Relaxed structures from a DFT study of interstitial H in amorphous In-Ga oxide (In:Ga = 1:1)

They can include metastable forms and reference structures, such as a clean host or a free molecule. Learned potentials proposed many of the starting structures, and made any amorphous part.

A periodic cell (Ga36HIn36O108, charge +1), relaxed in HSE06:
181
Lattice="13.1634 0 0 0 13.1634 0 0 0 13.1634" pbc="T T T"
In 8.633 6.793 0.154
O 11.724 3.163 0.372
O 11.826 10.766 0.398
In 0.701 10.138 0.472
Ga 8.528 12.209 0.482
Ga 2.119 0.469 0.632
O 7.419 5.183 0.613
O 2.601 9.215 0.621
O 6.721 12.664 0.797
O 10.259 5.539 0.877
O 10.349 8.146 0.876
O 10.12 0.113 1.026
O 1.555 12.001 1.096
O 1.074 1.889 1.176
O 3.826 0.73 1.371
O 6.149 2.61 1.361
O 9.271 2.811 1.405
Ga 5.496 5.345 1.515
In 2.751 7.344 1.597
Ga 5.91 8.532 1.638
In 4.893 11.992 1.672
O 4.802 7.078 1.84
Ga 10.77 3.855 1.912
O 7.608 7.748 1.886
O 9.093 11.119 1.866
O 3.981 4.062 1.998
Ga 4.507 2.277 2.117
Ga 11.087 6.79 2.122
In 11.215 11.609 2.264
Ga 9.732 1.129 2.503
In 9.069 9.232 2.492
O 5.602 10.133 2.501
O 1.716 5.767 2.55
O 0.372 10.207 2.665
In 7.62 3.357 2.794
O 11.831 5.144 2.805
O 12.792 12.803 2.83
In 0.09 1.644 3.006
Ga 1.264 11.861 2.963
O 8.049 1.306 3.092
O 11.158 2.305 3.088
O 6.578 5.218 3.051
Ga 2.621 4.295 3.218
O 12.602 7.538 3.234
O 3.221 11.484 3.153
O 9.754 7.378 3.375
Ga 8.023 6.338 3.473
O 2.474 8.331 3.474
Ga 0.195 5.808 3.563
O 9.153 4.767 3.723
O 1.083 3.378 3.764
O 10.676 10.123 3.813
O 5.601 12.546 3.803
O 4.207 1.988 3.922
Ga 0.708 8.917 3.931
O 10.251 13.004 3.924
O 7.666 9.46 4.097
Ga 3.309 9.888 4.084
O 1.732 0.179 4.245
Ga 6.344 10.79 4.21
In 3.769 0.013 4.595
O 6.665 2.878 4.704
O 3.574 4.648 4.733
In 7.174 0.617 4.774
In 10.996 8.302 4.938
In 10.741 1.537 5.122
Ga 4.928 3.4 5.128
O 4.826 9.96 5.141
O 1.744 10.217 5.056
O 12.767 1.534 5.173
O 7.686 7.008 5.23
O 0.759 5.579 5.345
In 9.669 11.426 5.251
O 7.63 11.778 5.278
Ga 9.981 4.944 5.407
O 12.952 8.563 5.656
Ga 8.052 8.766 5.736
In 0.421 3.417 5.812
Ga 0.931 0.421 5.915
O 11.148 3.552 5.925
O 11.051 6.403 5.853
O 8.889 1.507 6.022
O 4.647 7.017 6.108
In 2.893 6.002 6.169
O 9.685 9.414 6.25
O 5.805 4.556 6.54
Ga 5.013 8.688 6.492
O 6.304 1.074 6.594
O 4.076 2.681 6.635
O 8.557 4.786 6.576
Ga 7.048 5.913 6.568
O 0.065 12.177 6.606
O 3.253 12.707 6.692
In 7.422 2.986 6.814
In 0.583 10.171 6.765
O 1.464 1.881 6.944
O 10.344 12.631 6.917
H 3.569 3.464 6.991
In 12.873 6.593 6.966
O 6.782 9.078 6.997
O 1.69 7.113 7.545
O 13.101 4.314 7.73
Ga 9.428 0.869 7.77
O 3.011 4.665 7.817
In 3.354 1.249 7.886
O 4.212 9.241 8.047
Ga 6.349 0.067 8.078
In 11.173 3.49 8.083
O 5.649 11.544 8.084
In 3.497 11.177 8.202
O 9.252 2.664 8.294
O 6.637 6.417 8.299
O 12.088 10.226 8.276
In 11.97 12.391 8.251
In 5.026 5.035 8.54
Ga 6.731 10.143 8.519
O 1.609 10.327 8.528
O 11.469 1.391 8.619
O 8.035 0.248 8.815
O 6.779 3.434 8.836
O 12.297 7.426 8.767
O 9.464 7.833 9.034
O 5.154 1.047 9.081
In 1.398 3.666 9.11
In 10.212 9.781 9.075
O 10.421 4.979 9.313
Ga 2.13 6.721 9.279
O 8.323 10.543 9.25
O 2.543 2.028 9.585
Ga 10.84 6.737 9.583
O 0.283 13.039 9.65
O 3.986 6.738 9.677
Ga 4.464 8.49 9.737
In 8.61 3.807 9.916
In 7.689 7.243 9.901
O 6.29 8.886 9.893
In 0.191 9.376 9.85
O 10.554 11.902 9.895
O 3.292 12.288 9.992
Ga 5.733 2.491 10.077
Ga 12.415 1.301 10.271
O 4.576 3.924 10.28
O 1.782 5.258 10.332
O 1.274 7.8 10.541
In 8.488 12.321 10.522
O 13.149 2.91 10.655
Ga 1.581 12.304 10.722
O 3.687 9.633 10.848
O 7.748 5.435 10.923
O 11.405 9.479 10.948
O 6.364 11.696 10.898
Ga 4.711 12.379 11.25
Ga 3.12 1.834 11.301
O 9.927 3.328 11.44
O 0.592 10.914 11.437
O 6.919 2.862 11.522
O 10.828 6.802 11.474
O 4.834 1.099 11.652
In 3.419 5.047 11.694
In 11.596 11.604 11.708
O 11.634 0.567 11.758
O 8.104 8.067 11.821
In 7.069 9.865 11.764
O 1.987 0.5 11.952
Ga 0.869 6.819 12.097
O 8.457 0.57 12.178
Ga 6.716 4.587 12.198
In 11.132 4.829 12.152
O 8.779 11.036 12.204
O 2.6 3.224 12.343
O 13.121 5.257 12.476
Ga 11.326 8.38 12.451
Ga 3.885 9.755 12.621
In 10.19 1.749 12.752
In 0.555 3.238 12.762
O 5.11 5.167 12.824
O 2.489 6.493 12.876
O 4.154 11.588 12.851
In 6.61 1.325 12.967
O 13.083 8.173 12.999
O 5.609 9.125 13.065

A periodic cell (Ga36HIn36O108, charge +1), relaxed in r2SCAN:
181
Lattice="13.1634 0 0 0 13.1634 0 0 0 13.1634" pbc="T T T"
In 8.688 6.762 0.118
O 11.784 10.701 0.334
O 11.772 3.153 0.405
In 0.706 10.14 0.47
Ga 8.537 12.185 0.497
Ga 2.109 0.443 0.611
O 7.524 5.122 0.67
O 2.607 9.224 0.715
O 6.678 12.571 0.749
O 10.321 5.527 0.875
O 10.329 8.147 0.882
O 10.175 0.078 1.061
O 3.876 0.749 1.175
O 1.145 1.886 1.25
O 6.11 2.703 1.192
O 1.491 12.021 1.152
O 9.306 2.804 1.392
Ga 5.462 5.41 1.504
Ga 5.898 8.535 1.642
In 4.826 12.003 1.645
In 2.721 7.343 1.676
Ga 4.392 2.423 1.772
O 3.906 4.237 1.78
Ga 10.809 3.824 1.934
O 4.778 7.119 1.917
O 7.586 7.741 1.897
O 9.088 11.116 1.895
Ga 11.095 6.767 2.144
In 11.239 11.567 2.227
Ga 9.715 1.104 2.524
In 9.066 9.213 2.48
O 5.566 10.147 2.485
O 1.741 5.738 2.568
O 0.29 10.186 2.611
In 7.61 3.375 2.659
O 7.938 1.22 2.862
O 11.789 5.116 2.889
O 6.511 5.204 3.047
O 12.745 12.762 2.953
In 0.135 1.607 3.075
O 11.163 2.251 3.099
O 3.234 11.557 3.139
Ga 1.228 11.84 3.061
Ga 2.648 4.185 3.182
O 12.595 7.485 3.252
Ga 7.976 6.327 3.447
O 9.731 7.371 3.391
O 3.914 2.269 3.535
Ga 0.223 5.703 3.575
O 2.423 8.371 3.566
O 0.977 3.487 3.722
O 9.105 4.771 3.703
O 10.7 10.091 3.828
Ga 0.626 8.91 3.898
O 5.598 12.593 3.896
O 10.151 12.974 3.96
O 7.697 9.659 4.128
Ga 3.206 9.978 4.094
O 1.718 0.273 4.236
Ga 6.196 10.773 4.167
In 3.759 0.325 4.587
O 6.611 2.831 4.578
In 7.17 0.756 4.688
O 3.564 4.612 4.721
O 1.571 10.459 4.913
Ga 4.864 3.309 5.02
In 10.992 8.263 4.958
O 7.497 7.096 5.13
O 4.74 9.93 5.147
In 10.816 1.499 5.153
O 12.815 1.542 5.228
In 9.733 11.388 5.264
Ga 9.928 4.961 5.408
O 0.776 5.598 5.38
O 7.582 11.813 5.443
O 8.907 1.782 5.704
O 12.967 8.584 5.669
Ga 8.01 8.78 5.719
In 0.321 3.49 5.809
O 11.158 3.613 5.93
O 11.023 6.406 5.902
Ga 1.057 0.426 6.031
O 4.492 1.757 5.985
O 4.773 6.918 6.201
In 2.964 5.789 6.29
O 9.649 9.421 6.269
H 7.199 11.847 6.332
Ga 6.71 6.003 6.441
O 5.681 4.41 6.506
O 8.403 4.965 6.476
Ga 4.978 8.666 6.51
O 13.035 12.318 6.584
In 7.434 3.144 6.743
In 0.441 10.327 6.701
O 6.994 0.931 6.834
O 2.875 12.833 6.759
O 1.482 2.073 6.882
O 10.115 12.768 6.926
In 12.897 6.59 6.992
O 6.739 9.134 6.978
Ga 8.882 0.883 7.516
O 1.775 6.931 7.609
In 3.374 1.718 7.696
O 3.145 4.276 7.814
O 13.085 4.409 7.786
O 5.624 11.612 7.935
O 4.201 9.314 8.04
In 11.179 3.465 8.091
In 3.385 11.283 8.11
O 9.231 2.619 8.182
O 12.003 10.337 8.223
Ga 6.262 0.116 8.302
O 6.559 6.37 8.275
In 11.809 12.566 8.27
O 1.56 10.261 8.43
Ga 6.648 10.183 8.541
In 5.032 4.934 8.635
O 11.755 1.542 8.692
O 12.263 7.506 8.749
O 6.765 3.449 8.854
O 5.027 1.236 8.958
O 9.43 7.831 9.033
In 10.167 9.787 9.024
O 7.907 0.411 9.108
In 1.366 3.661 9.135
O 8.3 10.648 9.093
O 10.401 4.983 9.295
Ga 2.139 6.721 9.387
O 2.45 1.949 9.559
Ga 10.823 6.75 9.59
O 4.007 6.717 9.653
Ga 4.446 8.487 9.707
O 0.226 12.921 9.735
In 0.145 9.361 9.772
In 8.638 3.733 9.91
In 7.652 7.176 9.869
O 6.28 8.879 9.868
O 10.525 11.925 9.917
O 3.31 12.203 10.005
Ga 5.771 2.463 10.142
Ga 12.567 1.329 10.355
O 4.557 3.835 10.394
O 1.853 5.217 10.39
O 1.219 7.79 10.569
In 8.51 12.287 10.563
Ga 1.611 12.255 10.73
O 0.068 2.955 10.795
O 6.314 11.617 10.796
O 7.814 5.392 10.943
O 3.616 9.536 10.868
O 11.398 9.483 10.91
Ga 3.139 1.825 11.239
Ga 4.69 12.309 11.269
O 10.002 3.278 11.413
O 7.002 2.832 11.534
O 10.857 6.809 11.485
O 0.649 10.843 11.457
O 4.892 1.056 11.556
In 11.695 11.622 11.648
O 11.727 0.572 11.813
In 3.454 5.019 11.807
O 8.072 8.023 11.795
In 7.031 9.82 11.774
O 2.002 0.485 11.931
In 11.196 4.806 12.142
Ga 0.879 6.841 12.159
O 8.73 10.974 12.222
O 8.498 0.518 12.259
Ga 6.798 4.549 12.251
O 2.709 3.146 12.438
Ga 11.334 8.441 12.468
O 0.009 5.269 12.564
Ga 3.842 9.68 12.631
In 10.25 1.722 12.779
O 5.234 5.336 12.778
O 4.095 11.529 12.841
In 0.633 3.256 12.863
O 2.531 6.545 12.897
In 6.629 1.263 12.963
O 13.076 8.172 13.054
O 5.577 9.085 13.068

A periodic cell (Ga36HIn36O108, charge +1), relaxed in HSE06:
181
Lattice="13.1634 0 0 0 13.1634 0 0 0 13.1634" pbc="T T T"
In 8.655 6.811 0.141
O 11.739 3.17 0.391
O 11.827 10.781 0.369
In 0.701 10.138 0.488
Ga 8.503 12.206 0.509
Ga 2.097 0.465 0.6
O 7.474 5.188 0.616
O 2.592 9.203 0.669
O 6.661 12.626 0.784
O 10.284 5.554 0.876
O 10.333 8.16 0.865
O 10.143 0.111 1.059
O 1.541 12.017 1.128
O 3.855 0.763 1.192
O 1.096 1.885 1.212
O 6.126 2.694 1.234
O 9.289 2.829 1.419
Ga 5.485 5.401 1.483
Ga 5.896 8.547 1.625
In 4.802 12.015 1.631
In 2.737 7.346 1.663
Ga 4.417 2.409 1.829
O 3.923 4.216 1.832
Ga 10.797 3.847 1.93
O 4.793 7.113 1.885
O 7.592 7.779 1.888
O 9.092 11.135 1.889
Ga 11.085 6.791 2.134
In 11.225 11.621 2.232
Ga 9.72 1.13 2.526
In 9.066 9.245 2.487
O 5.556 10.166 2.451
O 1.745 5.769 2.595
O 0.346 10.208 2.639
In 7.606 3.362 2.714
O 11.812 5.147 2.835
O 7.962 1.241 2.924
O 12.776 12.792 2.892
O 6.55 5.205 3.022
Ga 1.253 11.867 3.015
In 0.138 1.623 3.063
O 11.174 2.278 3.087
Ga 2.645 4.231 3.198
O 3.238 11.552 3.152
O 12.588 7.518 3.255
O 9.728 7.398 3.377
Ga 7.994 6.331 3.457
O 2.431 8.379 3.534
O 3.977 2.214 3.584
Ga 0.21 5.758 3.576
O 1.015 3.456 3.723
O 9.121 4.785 3.721
O 10.703 10.119 3.81
Ga 0.648 8.93 3.926
O 5.599 12.586 3.937
O 10.204 12.996 3.956
O 7.657 9.643 4.102
Ga 3.206 9.972 4.103
Ga 6.181 10.77 4.138
O 1.725 0.239 4.252
In 3.762 0.307 4.613
O 6.611 2.822 4.627
In 7.164 0.747 4.716
O 3.549 4.58 4.757
In 10.992 8.28 4.945
O 1.612 10.386 4.991
In 10.818 1.557 5.125
Ga 4.847 3.273 5.067
O 7.512 7.087 5.138
O 4.755 9.909 5.124
O 12.813 1.546 5.218
In 9.775 11.412 5.264
Ga 9.928 4.974 5.43
O 0.755 5.584 5.368
O 7.639 11.819 5.414
O 8.927 1.754 5.729
O 12.945 8.595 5.673
Ga 8.003 8.789 5.693
In 0.365 3.474 5.802
O 11.158 3.623 5.932
O 11.024 6.421 5.886
Ga 1.032 0.406 6.02
O 4.48 1.723 6.031
O 4.777 6.924 6.185
O 9.644 9.424 6.206
In 2.978 5.805 6.298
H 7.277 11.831 6.306
Ga 6.712 5.992 6.442
O 5.681 4.404 6.523
O 8.395 4.947 6.478
Ga 4.992 8.668 6.499
O 13.036 12.293 6.606
In 0.443 10.305 6.733
O 7.01 0.92 6.847
In 7.436 3.131 6.758
O 2.877 12.784 6.788
O 1.505 2.036 6.86
In 12.891 6.577 6.977
O 6.749 9.141 6.968
O 10.112 12.72 6.96
Ga 8.903 0.868 7.522
O 1.757 6.934 7.589
In 3.358 1.589 7.721
O 3.131 4.344 7.827
O 13.099 4.367 7.768
O 4.193 9.301 8.02
O 5.634 11.597 7.961
In 11.19 3.439 8.079
In 3.385 11.246 8.133
O 9.237 2.607 8.189
Ga 6.283 0.098 8.311
O 6.553 6.37 8.268
O 11.999 10.319 8.261
In 11.803 12.54 8.286
O 1.553 10.25 8.456
Ga 6.673 10.178 8.537
In 5.028 4.938 8.628
O 11.737 1.517 8.687
O 12.272 7.47 8.74
O 6.771 3.436 8.85
O 5.047 1.21 8.976
O 9.444 7.835 9.045
O 7.933 0.37 9.1
In 1.393 3.67 9.121
In 10.181 9.786 9.107
O 8.31 10.615 9.149
O 10.395 4.965 9.251
Ga 2.129 6.719 9.366
O 2.469 1.964 9.551
O 3.992 6.728 9.628
Ga 10.827 6.722 9.559
Ga 4.449 8.484 9.69
O 0.212 12.915 9.748
In 7.658 7.183 9.846
O 6.279 8.871 9.849
In 0.15 9.36 9.796
In 8.642 3.742 9.888
O 10.531 11.909 9.961
O 3.303 12.198 10.004
Ga 5.762 2.474 10.131
Ga 12.551 1.325 10.346
O 4.559 3.851 10.378
O 1.847 5.222 10.378
O 1.209 7.777 10.563
In 8.51 12.285 10.585
Ga 1.606 12.251 10.73
O 0.082 2.936 10.767
O 6.309 11.621 10.806
O 7.775 5.388 10.879
O 3.63 9.533 10.854
O 11.41 9.482 10.941
Ga 3.13 1.822 11.241
Ga 4.688 12.318 11.264
O 9.968 3.306 11.425
O 6.97 2.844 11.537
O 10.857 6.789 11.455
O 0.644 10.845 11.462
O 4.875 1.059 11.566
In 11.719 11.642 11.674
O 11.698 0.593 11.805
In 3.426 5.007 11.794
O 8.062 8.021 11.778
In 7.02 9.815 11.752
O 2.003 0.479 11.922
Ga 6.773 4.58 12.203
In 11.159 4.819 12.168
Ga 0.871 6.832 12.155
O 8.678 10.987 12.245
O 8.475 0.533 12.262
O 2.67 3.15 12.412
Ga 11.333 8.383 12.443
O 13.145 5.262 12.532
Ga 3.843 9.686 12.614
In 10.224 1.739 12.771
In 0.599 3.255 12.829
O 5.189 5.287 12.772
O 4.109 11.527 12.834
O 2.503 6.509 12.912
In 6.612 1.292 12.962
O 13.068 8.169 13.046
O 5.576 9.088 13.051

A periodic cell (Ga36HIn36O108, charge +1), relaxed in r2SCAN:
181
Lattice="13.1634 0 0 0 13.1634 0 0 0 13.1634" pbc="T T T"
In 8.682 6.757 0.143
O 11.78 3.141 0.447
O 11.763 10.694 0.356
In 0.684 10.122 0.468
Ga 8.576 12.164 0.476
Ga 2.103 0.429 0.635
O 2.598 9.205 0.647
O 7.5 5.118 0.679
O 6.72 12.568 0.698
O 10.308 5.518 0.885
O 10.337 8.129 0.888
O 10.169 0.079 1.065
O 6.052 2.75 1.095
O 1.405 12.03 1.122
O 3.83 0.751 1.311
O 1.16 1.895 1.284
O 9.27 2.806 1.366
Ga 4.264 2.588 1.488
Ga 5.516 5.485 1.455
In 4.909 11.975 1.637
O 3.901 4.423 1.67
In 2.753 7.346 1.679
Ga 5.936 8.59 1.654
O 4.815 7.176 1.896
O 7.602 7.739 1.883
O 9.081 11.102 1.896
Ga 10.758 3.834 1.955
Ga 11.106 6.766 2.159
In 11.229 11.577 2.255
Ga 9.669 1.109 2.517
In 9.08 9.199 2.496
O 5.656 10.182 2.536
O 1.744 5.758 2.58
O 0.278 10.17 2.62
In 7.548 3.367 2.654
O 7.889 1.242 2.836
O 11.788 5.115 2.886
In 0.054 1.651 3.042
O 6.511 5.221 3.044
O 3.191 11.536 3.044
Ga 1.208 11.815 3.039
O 12.751 12.775 2.982
O 11.109 2.265 3.109
Ga 2.676 4.208 3.16
O 3.819 2.517 3.319
O 12.604 7.48 3.275
O 9.742 7.352 3.406
Ga 7.99 6.312 3.468
Ga 0.226 5.68 3.584
O 2.454 8.401 3.551
O 0.957 3.514 3.721
O 9.105 4.743 3.707
O 5.523 12.665 3.738
O 10.678 10.093 3.849
Ga 0.651 8.899 3.908
O 10.151 12.977 3.916
In 3.739 0.553 4.038
Ga 3.236 10.016 4.089
O 7.732 9.563 4.151
Ga 6.303 10.835 4.232
O 1.736 0.248 4.268
O 6.538 2.794 4.55
In 7.13 0.698 4.673
O 3.556 4.642 4.729
O 1.591 10.464 4.919
Ga 4.835 3.327 5.021
In 11.004 8.278 4.977
In 10.771 1.451 5.168
O 12.78 1.559 5.196
O 7.518 7.042 5.163
O 4.762 9.965 5.153
In 9.551 11.387 5.192
O 7.518 11.863 5.274
Ga 9.915 4.953 5.421
O 0.777 5.597 5.399
O 8.856 1.766 5.695
O 12.992 8.579 5.686
Ga 8.037 8.726 5.748
O 4.274 1.695 5.798
In 0.308 3.496 5.807
O 11.138 3.591 5.931
O 11.016 6.403 5.911
Ga 0.982 0.479 5.972
O 4.796 6.894 6.183
In 2.982 5.773 6.323
O 9.655 9.413 6.322
O 5.654 4.361 6.526
O 8.385 4.929 6.492
Ga 6.678 5.977 6.461
Ga 4.982 8.658 6.473
H 3.626 12.542 6.458
O 13.107 12.327 6.631
In 7.419 3.114 6.742
In 0.482 10.327 6.716
O 6.89 0.971 6.812
O 1.48 2.034 6.867
O 10.133 12.798 6.864
In 12.902 6.586 6.995
O 6.741 9.074 6.983
O 2.936 12.673 7.121
Ga 8.822 0.832 7.474
In 3.396 1.802 7.68
O 1.788 6.858 7.659
O 3.165 4.194 7.82
O 13.08 4.377 7.791
In 11.155 3.431 8.077
O 4.179 9.126 8.055
O 5.528 11.506 8.089
Ga 6.206 0.028 8.216
O 9.215 2.552 8.197
O 12.02 10.34 8.209
O 6.53 6.328 8.307
In 11.805 12.569 8.264
O 1.54 10.135 8.473
Ga 6.693 10.137 8.511
In 3.406 11.031 8.497
O 11.797 1.546 8.7
In 5.036 4.863 8.687
O 12.269 7.491 8.755
O 5.019 1.203 8.923
O 6.758 3.429 8.873
In 10.171 9.75 8.909
O 7.854 0.311 9.032
O 9.444 7.791 9.011
O 8.313 10.588 9.136
In 1.33 3.628 9.159
O 10.388 4.96 9.261
Ga 2.137 6.682 9.439
O 2.442 1.933 9.562
Ga 10.832 6.714 9.586
O 4.013 6.612 9.747
Ga 4.534 8.354 9.725
O 0.239 12.915 9.743
In 0.111 9.327 9.804
In 8.656 3.696 9.916
In 7.687 7.136 9.871
O 6.33 8.836 9.867
O 10.528 11.926 9.886
Ga 5.796 2.388 10.139
O 3.29 12.217 10.172
Ga 12.572 1.308 10.377
O 4.522 3.713 10.433
O 1.863 5.159 10.423
In 8.518 12.278 10.539
O 1.22 7.764 10.603
O 3.712 9.531 10.8
Ga 1.567 12.304 10.834
O 0.095 2.922 10.85
O 11.376 9.461 10.902
O 6.348 11.617 10.873
O 7.87 5.366 10.955
Ga 3.18 1.867 11.23
Ga 4.739 12.329 11.345
O 10.055 3.258 11.399
O 7.048 2.821 11.509
O 10.887 6.775 11.476
O 0.626 10.838 11.48
O 4.927 1.065 11.58
In 11.632 11.583 11.657
O 11.737 0.537 11.828
In 3.479 5.016 11.835
O 8.104 8.002 11.798
In 7.087 9.807 11.764
O 1.99 0.568 11.969
O 8.542 0.516 12.22
Ga 6.817 4.532 12.239
In 11.21 4.789 12.177
Ga 0.88 6.83 12.202
O 8.803 10.969 12.202
Ga 11.317 8.415 12.46
O 2.82 3.11 12.571
O 0.028 5.247 12.599
Ga 3.854 9.691 12.595
O 5.288 5.425 12.695
In 10.281 1.715 12.785
In 0.661 3.244 12.896
O 2.539 6.535 12.908
O 4.077 11.539 12.88
In 6.715 1.28 12.975
O 13.056 8.156 13.065
O 5.601 9.148 13.077

A periodic cell (Ga36HIn36O108, charge +1), relaxed in HSE06:
181
Lattice="13.1634 0 0 0 13.1634 0 0 0 13.1634" pbc="T T T"
In 8.657 6.81 0.161
O 11.746 3.163 0.421
O 11.808 10.777 0.389
In 0.687 10.129 0.483
Ga 8.541 12.186 0.489
Ga 2.098 0.478 0.618
O 7.462 5.186 0.616
O 2.586 9.186 0.596
O 6.705 12.632 0.74
O 10.277 5.549 0.88
O 10.344 8.146 0.872
O 10.14 0.11 1.057
O 1.471 12.041 1.087
O 1.115 1.916 1.236
O 6.108 2.729 1.169
O 3.829 0.777 1.286
O 9.256 2.832 1.388
Ga 5.527 5.464 1.436
Ga 4.357 2.538 1.636
Ga 5.929 8.596 1.639
In 4.888 12.006 1.646
O 3.929 4.351 1.73
In 2.764 7.349 1.664
Ga 10.748 3.868 1.935
O 4.824 7.16 1.863
O 7.607 7.777 1.867
O 9.087 11.124 1.89
Ga 11.102 6.794 2.147
In 11.215 11.626 2.257
Ga 9.678 1.133 2.511
In 9.075 9.232 2.501
O 5.636 10.2 2.499
O 1.769 5.769 2.607
O 0.336 10.206 2.648
In 7.566 3.36 2.721
O 11.82 5.148 2.825
O 7.927 1.269 2.913
O 12.773 12.821 2.898
In 0.038 1.685 3.002
O 6.554 5.22 3.012
Ga 1.229 11.861 2.973
O 11.116 2.304 3.088
O 3.19 11.542 3.073
Ga 2.677 4.21 3.182
O 12.61 7.516 3.27
O 3.843 2.448 3.416
O 9.742 7.379 3.388
Ga 8.007 6.322 3.472
O 2.463 8.413 3.509
Ga 0.227 5.738 3.572
O 0.989 3.475 3.721
O 9.122 4.762 3.727
O 10.679 10.124 3.824
O 5.512 12.666 3.765
Ga 0.677 8.926 3.937
O 10.199 13.011 3.921
O 7.669 9.513 4.103
Ga 3.239 10.01 4.101
In 3.729 0.5 4.158
Ga 6.303 10.827 4.198
O 1.725 0.195 4.281
O 6.532 2.779 4.601
In 7.13 0.68 4.701
O 3.541 4.605 4.764
In 11 8.302 4.963
O 1.641 10.363 5.014
In 10.751 1.54 5.126
Ga 4.816 3.287 5.076
O 4.781 9.952 5.134
O 12.754 1.575 5.167
O 7.539 7.023 5.172
In 9.593 11.418 5.201
O 7.557 11.841 5.204
Ga 9.907 4.975 5.449
O 0.752 5.585 5.38
O 8.863 1.744 5.728
O 12.964 8.587 5.694
Ga 8.026 8.732 5.709
In 0.349 3.484 5.794
Ga 0.898 0.461 5.93
O 4.298 1.652 5.869
O 11.13 3.607 5.934
O 11.01 6.425 5.899
O 4.8 6.898 6.166
O 9.641 9.421 6.239
In 3 5.779 6.332
O 5.654 4.355 6.541
O 8.372 4.907 6.5
Ga 6.68 5.966 6.465
Ga 4.994 8.659 6.463
O 13.102 12.29 6.649
H 3.749 12.439 6.554
O 6.915 0.933 6.833
O 1.495 1.974 6.817
In 7.414 3.093 6.756
In 0.496 10.297 6.759
O 10.114 12.743 6.903
In 12.896 6.586 6.968
O 6.754 9.073 6.971
O 3.028 12.594 7.171
Ga 8.841 0.816 7.493
O 1.777 6.866 7.627
In 3.363 1.659 7.705
O 3.148 4.228 7.818
O 13.094 4.329 7.762
O 4.184 9.106 8.043
In 11.167 3.406 8.067
O 5.558 11.484 8.117
Ga 6.228 0.007 8.249
O 9.221 2.543 8.204
O 6.519 6.324 8.303
O 12.016 10.318 8.252
In 11.789 12.536 8.274
O 1.542 10.13 8.511
Ga 6.727 10.121 8.502
In 3.429 10.978 8.565
O 11.768 1.51 8.679
In 5.029 4.852 8.67
O 12.299 7.445 8.754
O 5.031 1.176 8.942
O 6.756 3.41 8.865
O 7.879 0.287 9.047
O 9.47 7.802 9.019
In 10.193 9.763 9.047
In 1.355 3.647 9.142
O 10.389 4.942 9.224
O 8.322 10.563 9.19
Ga 2.12 6.701 9.41
O 2.432 1.935 9.543
Ga 10.844 6.689 9.551
O 3.994 6.612 9.728
Ga 4.55 8.335 9.709
In 7.702 7.144 9.842
O 6.339 8.822 9.85
In 0.121 9.332 9.833
O 0.215 12.906 9.758
In 8.652 3.701 9.89
O 10.532 11.907 9.938
Ga 5.78 2.396 10.134
O 3.286 12.21 10.192
Ga 12.552 1.311 10.352
O 4.508 3.72 10.402
O 1.837 5.186 10.392
O 1.228 7.773 10.603
In 8.513 12.277 10.569
O 0.073 2.925 10.793
O 3.745 9.533 10.776
Ga 1.561 12.313 10.834
O 7.826 5.363 10.879
O 11.393 9.467 10.936
O 6.341 11.631 10.898
Ga 3.159 1.881 11.217
O 10.006 3.291 11.412
O 10.879 6.766 11.444
Ga 4.737 12.351 11.36
O 7.01 2.839 11.513
O 0.625 10.851 11.49
O 4.904 1.085 11.589
In 7.073 9.801 11.745
In 11.671 11.619 11.686
O 11.708 0.571 11.812
In 3.444 5.019 11.797
O 8.101 8.003 11.775
O 1.986 0.576 11.954
O 8.521 0.533 12.224
Ga 6.797 4.571 12.19
In 11.167 4.808 12.184
Ga 0.872 6.829 12.193
O 8.748 10.978 12.229
Ga 11.319 8.365 12.439
O 2.715 3.158 12.467
O 13.15 5.256 12.555
Ga 3.861 9.701 12.576
O 5.233 5.36 12.693
In 10.253 1.736 12.774
In 0.616 3.259 12.839
O 2.508 6.499 12.924
O 4.104 11.535 12.888
In 6.7 1.311 12.967
O 13.052 8.164 13.054
O 5.598 9.132 13.054
